Relaxed structures: AgSc2AsSe2

A uniaxial stress strained AgSc2AsSe2 along [100]. Positive strain is tensile. Indices refer to the conventional cell of the ordered crystal (I-4m2). The atoms and the rest of the lattice relaxed, so that the only stress is the imposed one.

AgSc2AsSe2 (I-4m2), relaxed in optB86b-vdW (VASP):
{"group": "I-4m2", "cell": {"a": 4.331, "c": 17.616}, "sites": [["Ag", "2a", 0, 0, 0], ["As", "2c", 0, 0.5, 0.25], ["Sc", "4e", 0, 0, 0.3351], ["Se", "4f", 0, 0.5, 0.586]]}

AgSc2AsSe2 (I-4m2), relaxed in vdW-DF3-opt2 (Quantum ESPRESSO):
{"group": "I-4m2", "cell": {"a": 4.324, "c": 17.642}, "sites": [["Ag", "2a", 0, 0, 0], ["As", "2c", 0, 0.5, 0.25], ["Sc", "4e", 0, 0, 0.335], ["Se", "4f", 0, 0.5, 0.5862]]}

AgSc2AsSe2 (I-4m2), relaxed in revTPSS (VASP):
{"group": "I-4m2", "cell": {"a": 4.348, "c": 17.561}, "sites": [["Ag", "2a", 0, 0, 0], ["As", "2c", 0, 0.5, 0.25], ["Sc", "4e", 0, 0, 0.3352], ["Se", "4f", 0, 0.5, 0.5855]]}

AgSc2AsSe2 (I-4m2), +1% uniaxial strain along [100], relaxed in r2SCAN (our DFT code):
{"group": "Imm2", "cell": {"a": 4.315, "b": 4.362, "c": 17.723}, "sites": [["Ag", "2b", 0, 0.5, 0.0006], ["As", "2a", 0, 0, 0.7496], ["Sc", "2b", 0, 0.5, 0.3352], ["Sc", "2b", 0, 0.5, 0.6656], ["Se", "2a", 0, 0, 0.0862], ["Se", "2a", 0, 0, 0.4128]]}

AgSc2AsSe2 (I-4m2), +1% uniaxial strain along [100], relaxed in PBEsol (our DFT code):
{"group": "Imm2", "cell": {"a": 4.3, "b": 4.348, "c": 17.221}, "sites": [["Ag", "2b", 0, 0.5, 0.0006], ["As", "2a", 0, 0, 0.7496], ["Sc", "2b", 0, 0.5, 0.3361], ["Sc", "2b", 0, 0.5, 0.6649], ["Se", "2a", 0, 0, 0.0843], ["Se", "2a", 0, 0, 0.4146]]}

AgSc2AsSe2 (I-4m2), +1% uniaxial strain along [100], relaxed in optB86b-vdW (VASP):
{"group": "Imm2", "cell": {"a": 4.326, "b": 4.374, "c": 17.465}, "sites": [["Ag", "2a", 0, 0, 0.0006], ["As", "2b", 0, 0.5, 0.7496], ["Sc", "2a", 0, 0, 0.3356], ["Sc", "2a", 0, 0, 0.6654], ["Se", "2b", 0, 0.5, 0.0855], ["Se", "2b", 0, 0.5, 0.4134]]}

AgSc2AsSe2 (I-4m2), +1% uniaxial strain along [100], relaxed in vdW-DF3-opt2 (Quantum ESPRESSO):
{"group": "Imm2", "cell": {"a": 4.319, "b": 4.367, "c": 17.495}, "sites": [["Ag", "2b", 0, 0.5, 0.0006], ["As", "2a", 0, 0, 0.7496], ["Sc", "2b", 0, 0.5, 0.3355], ["Sc", "2b", 0, 0.5, 0.6654], ["Se", "2a", 0, 0, 0.0857], ["Se", "2a", 0, 0, 0.4132]]}

AgSc2AsSe2 (I-4m2), +1% uniaxial strain along [100], relaxed in revTPSS (VASP):
{"group": "Imm2", "cell": {"a": 4.345, "b": 4.391, "c": 17.399}, "sites": [["Ag", "2b", 0, 0.5, 0.0006], ["As", "2a", 0, 0, 0.7496], ["Sc", "2b", 0, 0.5, 0.3357], ["Sc", "2b", 0, 0.5, 0.6652], ["Se", "2a", 0, 0, 0.085], ["Se", "2a", 0, 0, 0.4139]]}

AgSc2AsSe2 (I-4m2), +1% uniaxial strain along [100], relaxed in HSE06 (VASP):
{"group": "Imm2", "cell": {"a": 4.32, "b": 4.367, "c": 17.835}, "sites": [["Ag", "2b", 0, 0.5, 0.0005], ["As", "2a", 0, 0, 0.7496], ["Sc", "2b", 0, 0.5, 0.3349], ["Sc", "2b", 0, 0.5, 0.666], ["Se", "2a", 0, 0, 0.0871], ["Se", "2a", 0, 0, 0.4119]]}

AgSc2AsSe2 (I-4m2), +1% uniaxial strain along [100], relaxed in optB88-vdW (CP2K):
{"group": "Imm2", "cell": {"a": 4.326, "b": 4.375, "c": 17.876}, "sites": [["Ag", "2b", 0, 0.5, 0.0005], ["As", "2a", 0, 0, 0.7496], ["Sc", "2b", 0, 0.5, 0.3346], ["Sc", "2b", 0, 0.5, 0.6663], ["Se", "2a", 0, 0, 0.0875], ["Se", "2a", 0, 0, 0.4115]]}

AgSc2AsSe2 (I-4m2), +2% uniaxial strain along [100], relaxed in r2SCAN (our DFT code):
{"group": "Imm2", "cell": {"a": 4.312, "b": 4.405, "c": 17.57}, "sites": [["Ag", "2a", 0, 0, 0.0011], ["As", "2b", 0, 0.5, 0.7492], ["Sc", "2a", 0, 0, 0.3357], ["Sc", "2a", 0, 0, 0.666], ["Se", "2b", 0, 0.5, 0.0857], ["Se", "2b", 0, 0.5, 0.4122]]}

AgSc2AsSe2 (I-4m2), +2% uniaxial strain along [100], relaxed in PBEsol (our DFT code):
{"group": "Imm2", "cell": {"a": 4.295, "b": 4.391, "c": 17.063}, "sites": [["Ag", "2a", 0, 0, 0.0011], ["As", "2b", 0, 0.5, 0.7492], ["Sc", "2a", 0, 0, 0.3367], ["Sc", "2a", 0, 0, 0.6654], ["Se", "2b", 0, 0.5, 0.0838], ["Se", "2b", 0, 0.5, 0.4139]]}

AgSc2AsSe2 (I-4m2), +2% uniaxial strain along [100], relaxed in optB86b-vdW (VASP):
{"group": "Imm2", "cell": {"a": 4.321, "b": 4.417, "c": 17.307}, "sites": [["Ag", "2b", 0, 0.5, 0.0011], ["As", "2a", 0, 0, 0.7492], ["Sc", "2b", 0, 0.5, 0.3361], ["Sc", "2b", 0, 0.5, 0.6659], ["Se", "2a", 0, 0, 0.085], ["Se", "2a", 0, 0, 0.4127]]}

AgSc2AsSe2 (I-4m2), +2% uniaxial strain along [100], relaxed in vdW-DF3-opt2 (Quantum ESPRESSO):
{"group": "Imm2", "cell": {"a": 4.314, "b": 4.41, "c": 17.341}, "sites": [["Ag", "2b", 0, 0.5, 0.0011], ["As", "2a", 0, 0, 0.7492], ["Sc", "2b", 0, 0.5, 0.336], ["Sc", "2b", 0, 0.5, 0.6659], ["Se", "2a", 0, 0, 0.0852], ["Se", "2a", 0, 0, 0.4125]]}

AgSc2AsSe2 (I-4m2), +2% uniaxial strain along [100], relaxed in revTPSS (VASP):
{"group": "Imm2", "cell": {"a": 4.342, "b": 4.434, "c": 17.23}, "sites": [["Ag", "2a", 0, 0, 0.0012], ["As", "2b", 0, 0.5, 0.7491], ["Sc", "2a", 0, 0, 0.3362], ["Sc", "2a", 0, 0, 0.6657], ["Se", "2b", 0, 0.5, 0.0845], ["Se", "2b", 0, 0.5, 0.4133]]}

AgSc2AsSe2 (I-4m2), +2% uniaxial strain along [100], relaxed in HSE06 (VASP):
{"group": "Imm2", "cell": {"a": 4.316, "b": 4.41, "c": 17.684}, "sites": [["Ag", "2a", 0, 0, 0.001], ["As", "2b", 0, 0.5, 0.7492], ["Sc", "2a", 0, 0, 0.3353], ["Sc", "2a", 0, 0, 0.6664], ["Se", "2b", 0, 0.5, 0.0867], ["Se", "2b", 0, 0.5, 0.4113]]}

AgSc2AsSe2 (I-4m2), +2% uniaxial strain along [100], relaxed in optB88-vdW (CP2K):
{"group": "Imm2", "cell": {"a": 4.321, "b": 4.419, "c": 17.726}, "sites": [["Ag", "2b", 0, 0.5, 0.0011], ["As", "2a", 0, 0, 0.7492], ["Sc", "2b", 0, 0.5, 0.3351], ["Sc", "2b", 0, 0.5, 0.6667], ["Se", "2a", 0, 0, 0.087], ["Se", "2a", 0, 0, 0.4109]]}

AgSc2AsSe2 (I-4m2), +3% uniaxial strain along [100], relaxed in r2SCAN (our DFT code):
{"group": "Imm2", "cell": {"a": 4.309, "b": 4.448, "c": 17.41}, "sites": [["Ag", "2b", 0, 0.5, 0.0016], ["As", "2a", 0, 0, 0.7488], ["Sc", "2b", 0, 0.5, 0.3362], ["Sc", "2b", 0, 0.5, 0.6665], ["Se", "2a", 0, 0, 0.0853], ["Se", "2a", 0, 0, 0.4116]]}

AgSc2AsSe2 (I-4m2), +3% uniaxial strain along [100], relaxed in PBEsol (our DFT code):
{"group": "Imm2", "cell": {"a": 4.291, "b": 4.434, "c": 16.896}, "sites": [["Ag", "2a", 0, 0, 0.0016], ["As", "2b", 0, 0.5, 0.7487], ["Sc", "2a", 0, 0, 0.3372], ["Sc", "2a", 0, 0, 0.666], ["Se", "2b", 0, 0.5, 0.0833], ["Se", "2b", 0, 0.5, 0.4132]]}

AgSc2AsSe2 (I-4m2), +3% uniaxial strain along [100], relaxed in optB86b-vdW (VASP):
{"group": "Imm2", "cell": {"a": 4.317, "b": 4.46, "c": 17.139}, "sites": [["Ag", "2b", 0, 0.5, 0.0017], ["As", "2a", 0, 0, 0.7487], ["Sc", "2b", 0, 0.5, 0.3366], ["Sc", "2b", 0, 0.5, 0.6665], ["Se", "2a", 0, 0, 0.0845], ["Se", "2a", 0, 0, 0.412]]}

AgSc2AsSe2 (I-4m2), +3% uniaxial strain along [100], relaxed in vdW-DF3-opt2 (Quantum ESPRESSO):
{"group": "Imm2", "cell": {"a": 4.309, "b": 4.454, "c": 17.179}, "sites": [["Ag", "2a", 0, 0, 0.0017], ["As", "2b", 0, 0.5, 0.7487], ["Sc", "2a", 0, 0, 0.3366], ["Sc", "2a", 0, 0, 0.6665], ["Se", "2b", 0, 0.5, 0.0848], ["Se", "2b", 0, 0.5, 0.4118]]}

AgSc2AsSe2 (I-4m2), +3% uniaxial strain along [100], relaxed in revTPSS (VASP):
{"group": "Imm2", "cell": {"a": 4.339, "b": 4.478, "c": 17.045}, "sites": [["Ag", "2b", 0, 0.5, 0.0018], ["As", "2a", 0, 0, 0.7487], ["Sc", "2b", 0, 0.5, 0.3367], ["Sc", "2b", 0, 0.5, 0.6663], ["Se", "2a", 0, 0, 0.084], ["Se", "2a", 0, 0, 0.4125]]}

AgSc2AsSe2 (I-4m2), +3% uniaxial strain along [100], relaxed in HSE06 (VASP):
{"group": "Imm2", "cell": {"a": 4.314, "b": 4.453, "c": 17.523}, "sites": [["Ag", "2a", 0, 0, 0.0015], ["As", "2b", 0, 0.5, 0.7489], ["Sc", "2a", 0, 0, 0.3358], ["Sc", "2a", 0, 0, 0.6669], ["Se", "2b", 0, 0.5, 0.0863], ["Se", "2b", 0, 0.5, 0.4106]]}

AgSc2AsSe2 (I-4m2), +3% uniaxial strain along [100], relaxed in optB88-vdW (CP2K):
{"group": "Imm2", "cell": {"a": 4.317, "b": 4.462, "c": 17.567}, "sites": [["Ag", "2a", 0, 0, 0.0016], ["As", "2b", 0, 0.5, 0.7488], ["Sc", "2a", 0, 0, 0.3357], ["Sc", "2a", 0, 0, 0.6672], ["Se", "2b", 0, 0.5, 0.0865], ["Se", "2b", 0, 0.5, 0.4102]]}

AgSc2AsSe2 (I-4m2), +3% uniaxial strain along [100], other dimensions held, relaxed in r2SCAN (our DFT code):
{"group": "Imm2", "cell": {"a": 4.318, "b": 4.448, "c": 17.87}, "sites": [["Ag", "2a", 0, 0, 0.0014], ["As", "2b", 0, 0.5, 0.749], ["Sc", "2a", 0, 0, 0.3356], ["Sc", "2a", 0, 0, 0.6667], ["Se", "2b", 0, 0.5, 0.0863], ["Se", "2b", 0, 0.5, 0.4111]]}

AgSc2AsSe2 (I-4m2), +3% uniaxial strain along [100], other dimensions held, relaxed in PBEsol (our DFT code):
{"group": "Imm2", "cell": {"a": 4.305, "b": 4.434, "c": 17.37}, "sites": [["Ag", "2a", 0, 0, 0.0013], ["As", "2b", 0, 0.5, 0.749], ["Sc", "2a", 0, 0, 0.3367], ["Sc", "2a", 0, 0, 0.6659], ["Se", "2b", 0, 0.5, 0.0841], ["Se", "2b", 0, 0.5, 0.413]]}

AgSc2AsSe2 (I-4m2), +3% uniaxial strain along [100], other dimensions held, relaxed in optB86b-vdW (VASP):
{"group": "Imm2", "cell": {"a": 4.33, "b": 4.46, "c": 17.62}, "sites": [["Ag", "2a", 0, 0, 0.0014], ["As", "2b", 0, 0.5, 0.7489], ["Sc", "2a", 0, 0, 0.3361], ["Sc", "2a", 0, 0, 0.6664], ["Se", "2b", 0, 0.5, 0.0855], ["Se", "2b", 0, 0.5, 0.4117]]}

AgSc2AsSe2 (I-4m2), +3% uniaxial strain along [100], other dimensions held, relaxed in vdW-DF3-opt2 (Quantum ESPRESSO):
{"group": "Imm2", "cell": {"a": 4.324, "b": 4.454, "c": 17.643}, "sites": [["Ag", "2b", 0, 0.5, 0.0014], ["As", "2a", 0, 0, 0.749], ["Sc", "2b", 0, 0.5, 0.336], ["Sc", "2b", 0, 0.5, 0.6664], ["Se", "2a", 0, 0, 0.0857], ["Se", "2a", 0, 0, 0.4115]]}

AgSc2AsSe2 (I-4m2), +3% uniaxial strain along [100], other dimensions held, relaxed in revTPSS (VASP):
{"group": "Imm2", "cell": {"a": 4.347, "b": 4.478, "c": 17.567}, "sites": [["Ag", "2b", 0, 0.5, 0.0015], ["As", "2a", 0, 0, 0.7489], ["Sc", "2b", 0, 0.5, 0.3362], ["Sc", "2b", 0, 0.5, 0.6663], ["Se", "2a", 0, 0, 0.085], ["Se", "2a", 0, 0, 0.4121]]}

AgSc2AsSe2 (I-4m2), +3% uniaxial strain along [100], other dimensions held, relaxed in HSE06 (VASP):
{"group": "Imm2", "cell": {"a": 4.324, "b": 4.453, "c": 17.984}, "sites": [["Ag", "2b", 0, 0.5, 0.0012], ["As", "2a", 0, 0, 0.7491], ["Sc", "2b", 0, 0.5, 0.3351], ["Sc", "2b", 0, 0.5, 0.6671], ["Se", "2a", 0, 0, 0.0874], ["Se", "2a", 0, 0, 0.41]]}

AgSc2AsSe2 (I-4m2), +3% uniaxial strain along [100], other dimensions held, relaxed in optB88-vdW (CP2K):
{"group": "Imm2", "cell": {"a": 4.332, "b": 4.462, "c": 18.018}, "sites": [["Ag", "2b", 0, 0.5, 0.0014], ["As", "2a", 0, 0, 0.749], ["Sc", "2b", 0, 0.5, 0.3351], ["Sc", "2b", 0, 0.5, 0.6672], ["Se", "2a", 0, 0, 0.0875], ["Se", "2a", 0, 0, 0.4098]]}
